Relaxed structures from a DFT study of gaseous BCpCl2; name: dichloro(cyclopentadienyl)borane

They can include metastable forms and fragments. An ion may have rearranged or come apart. Learned potentials proposed many of the starting structures.

The neutral form of BCpCl2 (1 B, 5 C, 2 Cl and 5 H atoms, singlet), relaxed in ωB97X-D3(BJ):
13
pbc="F F F"
B 0.828 -0.138 1.595
C 0.211 0.715 0.423
C -1.15 0.069 0.287
C -1.23 -0.525 -0.927
C 0.003 -0.268 -1.675
C 0.838 0.474 -0.913
H 0.161 1.773 0.727
H -1.907 0.074 1.073
H -2.082 -1.095 -1.304
H 0.207 -0.634 -2.684
H 1.841 0.809 -1.181
Cl 0.581 0.373 3.256
Cl 1.698 -1.627 1.322

The cation of BCpCl2 (1 B, 5 C, 2 Cl and 5 H atoms, charge +1, doublet), relaxed in ωB97X-D3(BJ):
13
pbc="F F F"
B 1.133 -0.896 1.339
C 0.032 -0.732 0.166
C 0.542 -0.133 -1.095
C -0.182 1.031 -1.397
C -1.188 1.206 -0.43
C -1.114 0.155 0.498
H -0.288 -1.787 0.024
H 1.37 -0.54 -1.683
H 0.004 1.687 -2.251
H -1.916 2.021 -0.404
H -1.784 0.008 1.35
Cl 0.622 -0.804 2.981
Cl 2.769 -1.215 0.902

The anion of BCpCl2 (1 B, 5 C, 2 Cl and 5 H atoms, charge -1, doublet), relaxed in ωB97X-D3(BJ):
13
pbc="F F F"
B 0.534 -0.542 1.287
C -0.382 -0.968 0.04
C 0.976 -0.278 -0.233
C 0.624 1.012 -0.849
C -0.766 1.142 -0.927
C -1.392 -0.013 -0.446
H -0.511 -2.046 -0.122
H 1.84 -0.851 -0.593
H 1.348 1.785 -1.127
H -1.292 2.041 -1.268
H -2.473 -0.158 -0.361
Cl 0.08 0.813 2.447
Cl 1.414 -1.936 2.153

The neutral form of BCpCl (1 B, 5 C, 1 Cl and 5 H atoms, doublet), relaxed in ωB97X-D3(BJ):
12
pbc="F F F"
B -1.095 -0.23 -0.413
C -0.119 -1.127 0.382
C 0.511 -0.6 -0.846
C 1.128 0.688 -0.545
C 0.592 1.141 0.624
C -0.373 0.148 1.084
H -0.288 -2.146 0.699
H 0.759 -1.226 -1.691
H 1.771 1.239 -1.218
H 0.727 2.121 1.06
H -0.934 0.206 2.006
Cl -2.679 -0.214 -1.145

The cation of BCpCl (1 B, 5 C, 1 Cl and 5 H atoms, charge +1, singlet), relaxed in ωB97X-D3(BJ):
12
pbc="F F F"
B -0.721 0.139 -0.38
C 0.007 -1.196 0.459
C 0.704 -0.796 -0.717
C 0.932 0.607 -0.636
C 0.376 1.074 0.589
C -0.196 -0.04 1.266
H -0.449 -2.162 0.62
H 0.861 -1.408 -1.593
H 1.29 1.232 -1.442
H 0.245 2.111 0.864
H -0.832 0.013 2.138
Cl -2.218 0.427 -1.169

The anion of BCpCl (1 B, 5 C, 1 Cl and 5 H atoms, charge -1, singlet), relaxed in ωB97X-D3(BJ):
12
pbc="F F F"
B -1.194 -0.322 -0.42
C -0.212 -1.141 0.338
C 0.335 -0.469 -0.946
C 1.169 0.701 -0.517
C 0.644 1.141 0.639
C -0.523 0.251 0.943
H 0.112 -2.052 0.833
H 0.632 -1.102 -1.78
H 1.999 1.133 -1.068
H 0.962 2.002 1.219
H -1.041 0.3 1.9
Cl -2.882 -0.443 -1.141
